Relaxed structures: amorphous SiO2/HfO2 with an oxide layer of 50% Al and 50% Be

Each slab has the added oxide between SiO2 below and HfO2 above. Learned potentials melted, quenched and relaxed it. DFT then relaxed only its middle, for up to 12 steps.

A slab (Al4Be4Hf24O106Si24), relaxed in r2SCAN:
162
Lattice="10.5 0 0 0 10.5 0 0 0 28" pbc="T T F"
O 0.461 9.756 5.184
O 0.655 1.933 5.289
O 9.621 7.134 5.379
O 3.019 0.403 5.617
O 9.746 4.379 5.683
Si 1.363 0.512 5.793
Si 9.87 8.713 5.877
O 8.379 9.39 5.867
Si 10.28 2.947 6.274
Si 9.252 5.818 6.327
O 5.738 10.232 6.296
O 7.651 5.815 6.732
O 3.642 8.702 6.735
Si 4.124 10.233 6.674
O 8.962 2.128 6.812
O 4.944 6.432 6.81
Si 7.14 9.61 6.924
O 2.16 6.698 7.273
O 0.056 8.493 7.33
O 1.25 0.537 7.41
Si 3.674 7.267 7.445
Si 6.43 6.566 7.525
O 0.745 3.134 7.589
O 6.796 8.162 7.588
O 10.139 5.967 7.683
Si 0.728 7.141 7.926
O 7.773 0.113 8.038
O 4.055 0.388 8.168
Si 8.644 1.46 8.264
Si 0.999 1.764 8.446
O 10.08 1.248 9.032
O 6.143 5.999 9.046
O 3.961 7.389 9.04
O 7.997 2.413 9.444
O 2.207 1.788 9.482
O 0.945 7.51 9.473
Si 3.267 0.542 9.562
O 2.488 9.686 9.944
Si 4.855 6.394 9.977
O 3.921 5.157 10.478
Si 1.38 8.654 10.54
O 4.359 1 10.645
Si 8.696 2.611 10.927
O 10.046 3.566 10.92
O 0.08 9.531 10.975
O 5.335 7.049 11.339
O 9.152 1.214 11.614
O 2.168 3.669 11.675
O 7.543 3.335 11.838
O 1.979 7.843 11.774
O 5.76 9.573 11.768
Si 3.567 4.499 11.917
Si 4.89 0.392 12.04
Si 0.6 3.862 12.126
Si 10.135 0.048 12.159
Si 5.819 8.105 12.44
O 4.929 3.802 12.458
O 5.912 1.447 12.697
O 7.41 7.733 12.657
Si 6.304 3.003 12.821
O 0.443 5.411 12.798
O 3.587 0.046 12.938
O 1.001 0.614 12.852
Al 1.679 6.696 12.978
O 3.079 5.533 13.134
O 9.225 9.731 13.223
O 0.153 3.106 13.477
O 4.769 8.109 13.689
Si 8.506 8.361 13.702
Si 2.342 0.714 13.769
O 2.832 2.148 14.297
O 9.62 7.375 14.293
O 6.812 3.158 14.39
Al 0.07 4.497 14.515
O 1.707 7.579 14.513
Be 2.893 4.878 14.613
O 7.471 8.769 14.891
O 2.202 10.219 15.071
Hf 3.45 8.456 15.175
O 4.075 4.272 15.278
Be 0.295 7.5 15.259
O 5.341 1.094 15.407
Be 6.625 1.905 15.373
O 1.53 5.02 15.352
O 5.851 6.349 15.412
Al 4.083 2.478 15.533
O 9.133 4.557 15.48
Be 7.776 3.762 15.631
Si 6.552 7.74 15.745
O 5.329 8.694 16.245
O 7.737 2.104 16.451
O 3.24 6.902 16.643
O 0.199 6.956 16.756
O 10.468 9.622 16.837
O 7.112 4.618 16.902
Hf 5.029 5.206 16.939
O 3.32 1.572 16.965
O 0.058 1.676 16.983
O 5.208 3.075 16.952
O 7.583 7.359 16.989
O 3.328 9.507 17.045
Al 1.734 5.721 17.168
Hf 5.076 0.139 17.259
Hf 1.654 0.307 17.254
Hf 8.892 0.383 17.316
Hf 8.951 5.564 17.376
O 7.031 10.166 17.355
O 3.055 4.584 17.761
O 0.37 4.656 17.753
Hf 6.898 3.044 18.41
Hf 3.572 8.004 18.49
Hf 0.074 8.23 18.483
Hf 3.743 2.921 18.551
Hf 10.444 2.912 18.561
O 5.247 6.79 18.641
Hf 7.027 8.457 18.62
O 8.688 4.043 18.707
O 8.877 9.381 18.799
O 1.672 9.461 18.787
O 5.365 1.471 18.905
O 8.79 1.551 18.943
O 1.79 1.808 18.933
O 1.805 6.804 18.864
O 5.17 9.317 18.887
O 5.385 4.191 19.007
O 8.957 6.8 18.991
O 0.066 2.671 20.617
O 3.563 2.672 20.614
O 7.065 2.673 20.615
O 0.069 7.924 20.61
O 3.567 7.922 20.612
O 7.069 7.924 20.611
O 0.066 0.144 20.811
O 3.566 0.145 20.807
O 7.068 0.147 20.809
O 0.063 5.395 20.811
O 3.567 5.396 20.81
O 7.064 5.395 20.809
Hf 1.815 1.259 21.099
Hf 5.317 1.26 21.096
Hf 8.817 1.26 21.1
Hf 1.815 6.509 21.095
Hf 5.316 6.511 21.096
Hf 8.813 6.509 21.097
Hf 0.064 3.923 22.201
Hf 3.565 3.923 22.199
Hf 7.063 3.923 22.199
Hf 0.066 9.171 22.198
Hf 3.566 9.173 22.197
Hf 7.067 9.174 22.197
O 1.816 2.627 22.572
O 5.315 2.627 22.569
O 8.817 2.628 22.572
O 1.815 5.069 22.622
O 5.315 5.069 22.624
O 8.812 5.069 22.625
O 1.815 7.878 22.566
O 5.318 7.879 22.567
O 8.816 7.878 22.568
O 1.816 10.319 22.624
O 5.315 10.319 22.621
O 8.815 10.32 22.626

A slab (Al4Be4Hf24O106Si24), relaxed in r2SCAN:
162
Lattice="10.5 0 0 0 10.5 0 0 0 28" pbc="T T F"
O 3.448 8.718 5.134
O 0.634 7.739 5.289
O 6.03 9.548 5.264
O 8.596 8.468 5.622
O 4.009 0.845 5.73
Si 4.506 9.771 5.845
O 7.993 0.663 5.895
Si 2.166 7.961 5.86
O 9.42 3.087 6.014
Si 7.485 9.611 6.037
O 9.349 5.873 6.105
O 2.666 6.396 6.086
O 3.148 3.468 6.198
Si 9.773 7.464 6.178
O 10.472 0.589 6.28
Si 9.185 1.55 6.573
Si 3.411 1.947 6.793
Si 9.834 4.478 6.819
Si 2.521 4.906 6.794
O 0.948 4.583 6.968
O 1.863 9.152 6.974
Si 1.078 0.036 7.335
O 4.611 9.432 7.443
O 2.069 1.305 7.451
O 7.209 9.273 7.599
O 10.144 7.732 7.755
O 4.399 2.02 8.09
O 8.902 1.745 8.174
O 3.348 5.159 8.151
O 9.188 4.302 8.308
Si 5.838 8.989 8.397
O 0.243 10.16 8.675
O 5.655 7.423 8.786
Si 10.354 8.624 9.093
Si 9.231 2.954 9.195
Si 4.24 2.215 9.715
Si 3.082 4.955 9.749
O 6.538 5.222 9.695
O 0.917 7.704 9.906
O 5.871 9.671 9.886
O 0.075 2.743 10.037
O 3.165 3.379 10.007
Si 5.62 6.514 10.081
O 9.146 8.711 10.173
O 8.062 3.065 10.281
O 3.739 0.853 10.421
O 1.648 5.323 10.363
O 5.577 2.831 10.46
O 4.176 5.907 10.464
Si 6.755 3.9 10.579
O 9.601 5.663 10.804
Si 0.593 6.41 10.838
O 9.731 0.549 11.028
O 6.143 7.454 11.298
Si 0.103 1.85 11.41
Si 6.159 9.116 11.418
Si 9.096 9.684 11.497
O 1.615 1.53 11.717
Si 3.018 0.794 11.909
O 7.56 9.771 11.877
O 7.202 4.726 12.032
Si 8.681 5.57 12.144
O 0.692 6.911 12.388
O 5.242 9.491 12.649
O 2.725 9.87 12.611
O 9.914 2.479 12.676
O 8.547 7.09 12.677
O 3.959 1.759 12.816
O 9.933 9.194 12.846
Si 9.993 7.637 13.231
O 4.124 5.372 13.338
O 9.344 4.835 13.413
Be 6.737 4.549 13.652
Al 3.933 9.349 13.765
Al 9.014 2.982 14.011
Be 5.015 6.473 13.96
O 7.208 3.178 14.118
O 1.593 4.672 14.181
Si 3.151 4.754 14.433
O 6.412 5.852 14.38
Al 4.319 1.752 14.454
O 4.334 7.811 14.657
O 8.587 1.25 14.845
Be 7.089 1.791 14.822
Al 0.075 5.203 14.803
O 10.232 7.065 14.762
O 3.605 0.15 15.107
O 3.806 3.353 15.152
O 5.78 1.224 15.294
O 9.755 3.736 15.43
Be 7.036 6.328 15.738
O 3.352 5.654 15.812
O 7.704 7.78 15.877
Hf 9.283 0.674 16.592
Hf 4.174 7.428 16.722
O 8.184 5.541 16.798
O 0.266 5.656 16.835
Hf 9.333 7.437 16.771
Hf 4.438 0.382 16.94
O 5.722 5.91 16.895
O 10.365 9.317 16.865
O 5.393 9.136 17.03
O 0.129 2.09 17.105
O 8.021 2.299 17.177
Hf 4.213 4.305 17.175
O 2.736 8.649 17.247
O 4.951 2.364 17.364
Hf 9.344 3.897 17.385
O 8.044 10.326 17.819
O 2.689 0.631 18.038
O 2.503 3.745 18.002
O 3.342 6.116 18.166
Hf 1.266 9.319 18.369
Hf 1.483 5.643 18.489
Hf 1.451 2.11 18.56
Hf 6.587 2.411 18.566
Hf 6.931 5.843 18.568
O 8.156 7.528 18.556
Hf 6.745 9.103 18.565
O 7.929 4.065 18.898
O 0.524 7.475 18.897
O 5.654 0.481 18.966
O 0.205 3.989 19.01
O 5.426 4.161 18.965
O 5.557 7.432 19.049
O 0.254 0.466 19.086
O 6.685 2.242 20.664
O 1.435 2.252 20.663
O 1.437 5.74 20.657
O 6.686 5.744 20.661
O 1.437 9.243 20.662
O 6.688 9.238 20.663
O 4.16 2.241 20.856
O 9.408 2.247 20.854
O 4.162 5.741 20.854
O 9.411 5.744 20.85
O 4.161 9.241 20.854
O 9.413 9.247 20.856
Hf 0.025 0.497 21.146
Hf 5.276 0.491 21.147
Hf 0.028 3.995 21.144
Hf 5.276 3.993 21.146
Hf 0.028 7.493 21.142
Hf 5.279 7.491 21.147
Hf 2.691 2.243 22.245
Hf 7.942 2.244 22.247
Hf 2.692 5.741 22.242
Hf 7.945 5.742 22.244
Hf 2.693 9.24 22.244
Hf 7.943 9.242 22.245
O 1.399 0.499 22.616
O 6.648 0.492 22.617
O 1.4 3.999 22.619
O 6.651 3.996 22.617
O 1.401 7.492 22.613
O 6.652 7.493 22.62
O 3.839 0.49 22.669
O 9.089 0.495 22.672
O 3.841 3.992 22.67
O 9.092 3.994 22.669
O 3.841 7.491 22.67
O 9.093 7.492 22.666

A slab (Al4Be4Hf24O106Si24), relaxed in r2SCAN:
162
Lattice="10.5 0 0 0 10.5 0 0 0 28" pbc="T T F"
O 6.463 9.793 5.221
O 0.962 0.732 5.274
O 8.982 10.395 5.281
O 3.79 0.089 5.502
O 9.45 2.54 5.522
O 8.366 7.775 5.459
O 7.145 3.904 5.601
O 9.337 5.275 5.832
Si 7.912 9.303 5.8
Si 9.97 1.032 5.882
O 4.889 5.607 5.905
O 4.597 8.189 5.949
Si 2.286 0.317 6.138
O 4.737 3.018 6.145
Si 5.062 9.721 6.059
Si 8.681 3.822 6.169
Si 5.747 4.28 6.336
Si 9.066 6.73 6.513
Si 4.341 6.861 6.81
O 0.046 7.358 6.843
O 1.889 9.407 6.85
O 2.49 1.681 7.012
O 2.732 6.909 7.155
Si 3.699 2.698 7.334
Si 1.471 7.931 7.407
O 7.829 9.237 7.433
O 9.979 0.842 7.498
O 5.452 10.163 7.598
O 8.748 3.639 7.789
O 8.011 6.479 7.773
O 3.157 4.156 7.875
O 6.177 4.528 7.887
O 5.326 6.929 8.119
O 0.675 4.201 8.513
Si 6.609 5.971 8.494
Si 6.807 9.943 8.488
O 4.516 2.015 8.553
O 7.634 0.797 8.873
Si 9.277 0.792 8.972
Si 9.746 3.639 9.042
O 1.167 7.962 8.979
Si 2.166 4.333 9.124
O 9.789 2.167 9.684
O 6.686 9.011 9.794
O 2.381 5.751 9.864
O 9.786 10.17 9.997
Si 4.075 2.42 10.088
O 2.576 3.102 10.097
O 6.759 6.356 10.068
Si 1.49 7.052 10.248
O 9.251 4.562 10.254
O 5.087 3.491 10.752
Si 6.367 7.773 10.811
O 3.948 1.114 11.033
O 0.223 6.526 11.079
O 4.812 8.046 11.148
O 2.216 8.108 11.197
Al 10.318 0.042 11.591
Si 9.887 5.236 11.563
O 1.417 0.607 11.731
Si 3.538 8.204 12.077
Si 2.923 0.636 12.19
Si 5.291 4.185 12.215
O 7.238 7.953 12.197
O 5.335 5.776 12.333
O 8.656 5.783 12.401
O 0.223 4.25 12.562
O 3.46 9.689 12.741
O 6.485 3.496 13.012
O 9.433 10.316 12.978
O 3.952 4.032 13.231
Si 7.996 6.975 13.244
O 3.328 7.129 13.285
Be 4.308 5.757 13.536
O 3.177 1.485 13.579
Be 4.038 2.745 14.031
O 9.205 7.878 14.009
Be 8.726 9.553 14.012
Si 10.298 3.928 14.128
O 8.797 3.469 14.26
Al 7.322 4.354 14.275
O 7.265 6.153 14.395
O 0.72 2.794 14.877
O 10.475 5.326 14.986
O 4.47 5.978 15.108
O 4.713 9.131 15.053
O 7.677 9.789 15.111
Al 10.209 7.052 15.213
Hf 3.662 0.349 15.29
O 4.802 2.142 15.252
Hf 3.195 7.66 15.272
O 2.127 9.521 15.493
O 6.62 4.206 15.891
O 1.372 7.037 15.964
Hf 6.344 9.3 16.356
Al 5.79 2.797 16.577
Hf 0.496 2.25 16.731
Hf 5.563 5.767 16.844
O 9.493 7.03 16.84
O 2.345 1.066 16.909
O 6.758 7.433 16.938
Be 1.418 10.069 16.859
O 4.908 0.253 17.017
O 10.394 0.286 17.018
O 9.635 3.803 17.047
O 4.08 7.383 17.055
O 4.596 3.942 17.244
Hf 0.399 5.462 17.336
O 1.638 3.687 17.511
O 7.051 2.351 17.785
O 7.446 9.533 18.073
O 2.058 9.334 18.163
O 7.201 5.466 18.358
Hf 8.269 7.31 18.396
Hf 8.979 0.16 18.524
Hf 3.557 0.313 18.529
Hf 8.267 3.747 18.514
Hf 3.257 4.098 18.646
O 1.911 5.908 18.562
Hf 3.017 7.602 18.682
O 9.66 2.094 19.01
O 9.689 5.647 18.993
O 4.429 5.751 19.041
O 4.047 2.185 19.096
O 9.715 8.954 19.097
O 4.447 9.094 19.139
O 3.228 0.374 20.703
O 8.481 0.379 20.689
O 3.229 3.863 20.71
O 8.481 3.875 20.689
O 3.231 7.361 20.702
O 8.483 7.373 20.686
O 0.506 0.375 20.898
O 5.751 0.375 20.886
O 0.506 3.873 20.901
O 5.753 3.873 20.892
O 0.509 7.376 20.893
O 5.755 7.372 20.882
Hf 4.634 2.123 21.188
Hf 9.89 2.126 21.18
Hf 4.636 5.621 21.187
Hf 9.892 5.625 21.177
Hf 4.638 9.122 21.18
Hf 9.893 9.125 21.178
Hf 1.974 0.371 22.289
Hf 7.222 0.376 22.271
Hf 1.971 3.87 22.294
Hf 7.225 3.876 22.274
Hf 1.973 7.371 22.287
Hf 7.224 7.375 22.269
O 8.512 2.129 22.646
O 8.513 5.629 22.641
O 8.512 9.126 22.638
O 0.821 2.123 22.718
O 3.265 2.116 22.667
O 6.073 2.125 22.708
O 0.821 5.626 22.714
O 3.264 5.62 22.662
O 6.074 5.628 22.708
O 0.822 9.123 22.715
O 3.265 9.117 22.65
O 6.073 9.125 22.701

A slab (Al4Be4Hf24O106Si24), relaxed in r2SCAN:
162
Lattice="10.5 0 0 0 10.5 0 0 0 28" pbc="T T F"
O 3.967 4.629 5.092
O 3.258 1.998 5.327
O 1.226 3.705 5.383
O 4.621 7.228 5.425
Si 2.859 3.557 5.687
O 6.643 5.344 5.755
Si 5.016 5.669 5.839
O 9.304 4.615 6.135
O 6.356 9.007 6.089
O 3.869 9.921 6.144
O 9.648 1.973 6.155
O 8.404 7.239 6.193
O 8.76 9.915 6.316
Si 10.417 3.417 6.365
Si 4.815 8.59 6.359
Si 8.084 5.656 6.52
Si 3.644 0.997 6.574
Si 7.81 8.662 6.721
Si 8.967 0.831 7.104
O 5.014 1.647 7.162
O 2.965 3.715 7.298
O 4.716 5.544 7.417
O 2.458 1.23 7.716
O 7.546 1.38 7.662
O 0.539 3.223 7.884
O 4.599 8.04 7.888
O 8.011 5.58 8.148
O 2.336 6.853 8.072
Si 6.07 1.26 8.309
Si 2.073 2.758 8.25
Si 3.93 6.607 8.314
O 9.85 0.458 8.398
O 7.625 8.585 8.354
O 5.637 10.237 8.678
O 10.43 6.488 8.872
O 0.984 8.976 8.964
Si 6.173 8.802 9.054
Si 1.241 7.391 9.181
Si 9.079 5.804 9.389
O 5.438 2.015 9.648
Si 0.071 10.151 9.583
O 2.71 2.732 9.725
O 4.351 6.208 9.772
O 9.686 4.546 10.226
O 0.824 0.814 10.442
O 8.271 6.643 10.49
O 6.007 8.286 10.511
O 9.435 9.458 10.519
Si 4.085 2.37 10.62
O 1.792 7.283 10.634
Al 4.658 5.402 11.309
O 4.314 3.714 11.402
O 3.742 1.135 11.701
Si 0.334 1.559 11.829
Si 10.188 4.611 11.793
O 6.312 5.397 11.787
Be 2.107 6.448 11.793
Si 7.708 6.097 11.932
O 9.298 1.093 12.022
O 0.284 3.143 11.973
O 7.291 9.966 12.015
Si 8.912 10.022 11.952
Si 6.427 8.601 12.102
O 0.903 5.57 12.329
O 3.567 6.348 12.331
O 8.869 5.159 12.603
O 7.464 7.5 12.733
O 1.378 1.08 12.946
O 5.134 8.642 12.963
Si 2.936 0.646 13.064
O 9.662 9.277 13.154
O 2.808 9.541 13.411
Al 3.719 7.706 13.526
Be 1.261 5.937 13.865
O 1.879 7.362 13.926
Be 1.593 8.841 14.151
O 3.464 1.397 14.418
Al 9.611 9.899 14.756
O 9.538 1.122 14.917
O 1.087 4.879 14.909
O 4.48 6.98 14.955
O 4.286 3.824 15.104
O 8.335 3.581 15.221
O 0.763 9.437 15.348
Si 3.721 2.425 15.618
Al 6.532 8.403 15.616
O 8.143 9.288 15.61
O 5.2 9.551 15.681
O 6.864 6.612 15.839
Si 8.97 2.253 15.851
Hf 4.724 5.473 16.098
Hf 8.016 5.135 16.435
O 2.417 2.752 16.645
Hf 1.111 4.494 16.738
O 4.643 1.725 16.81
O 10.092 2.881 16.938
O 9.9 5.641 16.878
O 7.957 1.517 16.987
O 6.313 4.116 16.973
O 2.882 5.507 16.955
O 2.974 8.288 17.172
O 9.923 8.249 17.343
Hf 1.215 9.341 17.352
O 6.551 8.651 17.483
Hf 4.572 9.74 17.484
Hf 8.449 9.632 17.707
O 10.277 0.215 17.829
O 2.705 0.192 18.015
Hf 6.301 2.466 18.054
O 4.891 6.081 18.149
O 7.986 5.853 18.436
Hf 2.958 2.067 18.558
Hf 2.928 6.836 18.579
O 5.655 0.507 18.701
Hf 9.65 1.901 18.729
O 1.167 5.694 18.702
Hf 9.931 6.75 18.66
Hf 6.446 7.105 18.775
O 1.137 2.749 19.125
O 1.227 8.228 19.145
O 4.634 3.063 19.17
O 8.039 3.074 19.165
O 4.654 8.366 19.225
O 8.157 0.39 19.316
O 8.264 8.249 19.261
Be 6.699 0.405 19.813
O 2.939 1.807 20.83
O 6.436 1.808 20.828
O 9.934 1.806 20.825
O 2.939 7.057 20.828
O 6.432 7.057 20.83
O 9.937 7.056 20.825
O 2.94 4.334 21.021
O 6.434 4.335 21.022
O 9.938 4.332 21.02
O 2.939 9.583 21.021
O 6.435 9.585 21.02
O 9.937 9.583 21.02
Hf 1.189 3.218 21.308
Hf 4.686 3.216 21.312
Hf 8.186 3.218 21.31
Hf 1.187 8.469 21.307
Hf 4.687 8.466 21.311
Hf 8.186 8.469 21.309
Hf 2.939 0.553 22.412
Hf 6.438 0.554 22.412
Hf 9.938 0.556 22.41
Hf 2.939 5.803 22.412
Hf 6.436 5.802 22.414
Hf 9.938 5.803 22.409
O 1.183 1.849 22.782
O 4.691 1.847 22.788
O 8.189 1.848 22.785
O 1.19 4.655 22.835
O 4.685 4.653 22.843
O 8.187 4.654 22.836
O 1.184 7.097 22.779
O 4.687 7.096 22.786
O 8.189 7.095 22.779
O 1.19 9.908 22.833
O 4.688 9.904 22.839
O 8.186 9.905 22.835

A slab (Al4Be4Hf24O106Si24), relaxed in r2SCAN:
162
Lattice="10.5 0 0 0 10.5 0 0 0 28" pbc="T T F"
O 2.502 4.258 5.006
O 5.231 5.897 5.228
O 10.445 3.09 5.424
Si 3.899 4.96 5.655
O 7.493 2.953 5.85
O 7.966 6.501 5.885
Si 1.437 3.488 6.019
O 4.702 3.563 5.983
Si 9.06 3.06 6.365
Si 6.396 6.218 6.372
O 0.376 6.528 6.398
O 3.147 6.063 6.628
O 2.119 2.193 6.683
Si 6.14 3.351 6.732
Si 9.309 6.097 6.768
O 9.16 4.525 7.009
O 5.918 7.503 7.228
O 6.425 4.864 7.309
Si 1.668 5.991 7.318
O 9.197 1.808 7.398
O 1.319 4.409 7.379
O 5.834 2.175 7.802
O 3.481 0.656 8.048
O 5.696 10.062 7.966
Si 2.323 1.757 8.236
O 9.209 6.753 8.216
Si 6.169 8.598 8.387
Si 5.029 0.92 8.466
O 7.749 8.847 8.579
O 0.892 1.212 8.757
O 1.892 6.64 8.798
Si 9.854 1.72 8.881
O 2.88 2.841 9.335
Si 8.68 7.742 9.351
O 9.642 3.137 9.62
O 5.543 8.052 9.749
O 9.236 0.574 9.816
O 5.035 1.072 10.055
O 9.881 8.543 10.073
Si 1.582 6.166 10.316
O 0.155 5.371 10.483
O 7.889 6.884 10.488
O 2.776 5.12 10.648
Si 2.683 3.524 10.793
Si 9.9 9.985 10.82
Si 10.306 3.852 10.899
O 3.897 9.175 11.216
Be 4.72 0.285 11.264
O 1.188 3.12 11.321
Si 5.366 8.51 11.269
O 1.578 7.331 11.389
O 0.89 10.27 11.356
O 6.121 9.925 11.779
O 7.315 1.744 11.859
O 6.793 4.863 11.898
Si 7.246 6.396 11.896
O 3.709 3.193 12.002
Al 2.455 9.852 11.961
O 8.803 9.955 12.044
O 9.264 3.752 12.157
O 5.908 7.321 12.196
Si 7.435 0.263 12.448
O 3.574 0.707 12.411
Al 7.463 3.37 12.387
Be 1.243 7.688 12.76
O 8.356 6.71 13.048
Si 3.847 2.111 13.187
O 2.156 8.835 13.332
Be 9.403 3.264 13.646
O 5.305 2.189 13.86
O 0.222 7.573 14.007
O 7.375 0.233 14.052
O 0.062 2.531 14.139
O 7.925 3.213 14.18
Si 9.131 7.139 14.39
O 2.846 2.263 14.463
Al 1.283 8.813 14.812
Be 8.277 9.944 14.969
O 4.602 6.951 15.125
O 8.567 8.449 15.101
O 5.775 4.572 15.235
Hf 6.405 2.656 15.424
O 3.124 4.683 15.437
O 9.236 5.837 15.363
O 1.295 10.365 15.59
Si 4.541 5.437 15.742
O 4.811 9.721 15.668
Hf 0.255 1.618 15.752
Si 4.113 8.296 15.85
Si 3.014 3.104 15.851
O 9.171 0.293 15.986
O 2.472 8.219 15.957
O 1.76 2.647 16.741
O 4.336 2.749 16.777
O 6.675 1.218 16.926
O 9.762 2.942 17.046
Hf 8.917 4.846 17.017
O 7.122 3.699 17.347
O 4.613 5.584 17.38
O 0.28 8.505 17.442
O 4.29 8.277 17.496
Hf 2.028 9.712 17.529
O 7.315 9.128 17.61
Hf 5.509 10.152 17.663
O 7.455 6.089 17.783
Hf 9.232 9.86 17.769
O 3.499 0.456 18.038
O 0.612 0.578 18.051
Al 6.058 4.973 18.239
O 10.127 5.673 18.248
Hf 7.285 2.181 18.816
Hf 3.908 2.27 18.844
Hf 0.163 2.416 18.866
O 8.847 0.917 18.966
O 2.212 6.117 19.014
Hf 0.55 7.186 19.004
Hf 7.187 7.632 19.02
Hf 3.914 7.038 19.055
O 5.613 1.057 19.196
O 5.532 3.578 19.323
O 2.152 8.702 19.327
O 2.069 3.056 19.394
O 8.984 3.464 19.445
O 9.095 8.421 19.408
O 5.684 6.203 19.518
O 5.555 8.807 19.452
O 0.32 2.268 21.066
O 3.817 2.268 21.066
O 7.319 2.271 21.065
O 0.321 7.519 21.067
O 3.819 7.519 21.069
O 7.322 7.52 21.068
O 0.326 4.796 21.262
O 3.824 4.795 21.262
O 7.325 4.797 21.259
O 0.324 10.044 21.262
O 3.823 10.044 21.262
O 7.324 10.046 21.259
Hf 5.574 3.681 21.549
Hf 9.074 3.682 21.549
Hf 2.074 3.68 21.552
Hf 2.073 8.931 21.553
Hf 5.573 8.932 21.551
Hf 9.073 8.932 21.552
Hf 0.324 1.017 22.65
Hf 7.325 1.018 22.648
Hf 3.824 1.017 22.65
Hf 0.326 6.267 22.652
Hf 3.826 6.265 22.652
Hf 7.326 6.266 22.651
O 2.07 2.31 23.025
O 5.571 2.311 23.021
O 9.071 2.311 23.021
O 2.071 7.56 23.027
O 5.572 7.561 23.023
O 9.074 7.561 23.025
O 2.077 5.118 23.077
O 5.577 5.12 23.075
O 9.075 5.12 23.075
O 2.075 10.369 23.076
O 5.576 10.37 23.075
O 9.074 10.37 23.075

A slab (Al4Be4Hf24O106Si24), relaxed in r2SCAN:
162
Lattice="10.5 0 0 0 10.5 0 0 0 28" pbc="T T F"
O 4.016 4.548 5.293
O 1.372 5.433 5.412
O 9.2 5.596 5.365
O 5.059 8.904 5.373
O 6.581 5.103 5.499
O 3.246 7.139 5.472
O 7.426 7.683 5.538
O 7.062 10.428 5.611
O 5.934 2.507 5.656
O 8.515 2.015 5.76
O 2.529 9.743 5.751
O 0.161 3.307 5.933
Si 2.9 5.617 5.88
Si 7.759 6.128 5.947
Si 5.436 4.038 5.964
Si 3.629 8.592 6.044
Si 6.535 8.962 6.04
O 0.315 0.647 6.063
Si 0.003 4.905 6.086
Si 7.073 1.446 6.19
Si 9.963 1.967 6.463
Si 1.467 10.311 6.836
O 2.956 5.472 7.505
O 5.168 4.098 7.579
O 7.894 6.068 7.558
O 0.84 8.974 7.554
O 10.377 5.223 7.685
O 3.792 8.636 7.68
O 6.391 8.9 7.679
O 7.075 1.338 7.809
O 2.117 0.875 7.909
O 5.305 6.587 8.039
O 9.82 1.981 8.083
Si 4.356 5.309 8.304
O 4.625 1.343 8.388
Si 5.158 8.145 8.421
Si 9.157 5.873 8.538
O 9.515 7.456 8.746
Si 10.434 8.745 8.931
Si 3.233 0.96 9.063
Si 6.083 1.586 9.063
O 9.765 10.182 9.183
Si 9.749 1.256 9.553
O 3.999 4.939 9.835
O 8.819 5.024 9.785
O 5.211 8.301 10.014
O 3.46 10.133 9.959
O 6.097 0.288 10.11
O 6.285 2.865 10.084
O 2.982 2.096 10.17
O 8.395 1.515 10.384
O 0.527 8.397 10.421
O 0.468 1.663 10.631
O 2.051 6.453 10.599
Si 4.883 9.75 10.651
Si 2.846 5.106 10.956
Be 7.496 0.453 11.106
O 1.645 3.994 11.057
Be 9.285 4.792 11.127
Si 1.798 2.393 11.208
Si 0.83 7.137 11.358
Si 7.046 2.977 11.563
O 7.812 9.58 11.572
O 8.426 3.813 11.918
O 10.259 5.867 11.899
O 4.848 9.826 12.21
O 6.762 1.539 12.36
O 6.125 4.171 12.415
O 3.468 5.215 12.416
O 7.508 7.194 12.633
O 2.381 2.094 12.749
O 1.205 7.764 12.792
Si 7.812 8.764 12.921
Al 7.18 5.563 13.091
Al 5.774 0.29 13.313
Al 4.732 4.712 13.396
Al 10.138 5.269 13.619
O 9.325 8.885 13.562
Si 0.18 8.166 13.967
O 6.863 9.573 14.033
Si 3.246 2.07 14.14
O 4.445 1.023 14.225
O 8.461 5.12 14.202
O 5.754 5.89 14.192
O 0.596 4.079 14.393
O 4.103 3.515 14.565
O 10.268 6.731 14.675
O 0.994 9.115 14.957
Be 8.812 6.205 15.343
Be 6.199 6.846 15.309
O 2.258 2.057 15.468
O 7.687 7.296 15.638
Hf 0.914 3.377 16.132
O 5.256 7.282 16.464
O 6.217 2.323 16.605
O 9.513 2.569 16.6
O 9.183 5.202 16.626
Hf 4.51 3.612 16.7
O 6.109 4.839 16.732
O 9.503 10.281 16.699
O 2.568 4.529 16.785
Hf 7.936 8.913 16.908
Hf 0.864 9.137 16.866
O 6.046 9.842 16.928
O 2.696 10.17 16.863
Hf 7.816 3.593 17.063
O 2.269 7.647 17.219
Hf 4.184 8.782 17.3
O 9.887 7.869 17.372
O 0.994 2.201 18.044
O 4.193 2.156 18.051
Hf 6.117 0.948 18.19
Hf 9.603 1.135 18.189
Hf 2.61 5.987 18.25
Hf 5.946 6.268 18.239
Hf 2.559 1.015 18.327
Hf 9.371 6.23 18.307
O 7.579 7.469 18.335
O 7.841 2.202 18.527
O 4.345 4.837 18.632
O 7.749 4.893 18.746
O 0.739 5.327 18.701
O 0.785 10.217 18.733
O 7.855 10.208 18.697
O 4.302 7.419 18.757
O 4.349 10.208 18.81
O 2.545 0.862 20.4
O 6.048 0.861 20.397
O 9.544 0.861 20.402
O 2.546 6.109 20.388
O 6.048 6.111 20.387
O 9.546 6.109 20.387
O 2.546 3.581 20.587
O 6.044 3.582 20.588
O 9.545 3.582 20.588
O 2.546 8.835 20.592
O 6.045 8.834 20.591
O 9.546 8.835 20.592
Hf 0.796 4.696 20.869
Hf 4.295 4.695 20.871
Hf 7.794 4.697 20.869
Hf 0.796 9.949 20.884
Hf 4.297 9.947 20.882
Hf 7.796 9.948 20.883
Hf 2.546 2.112 21.982
Hf 6.045 2.11 21.981
Hf 9.544 2.114 21.983
Hf 2.545 7.357 21.974
Hf 6.045 7.357 21.974
Hf 9.545 7.356 21.974
O 0.795 6.061 22.344
O 4.297 6.061 22.344
O 7.798 6.062 22.344
O 0.797 0.816 22.359
O 4.3 0.813 22.356
O 7.794 0.815 22.358
O 0.796 3.257 22.399
O 4.294 3.255 22.402
O 7.793 3.257 22.4
O 0.796 8.502 22.403
O 4.294 8.501 22.404
O 7.793 8.502 22.402
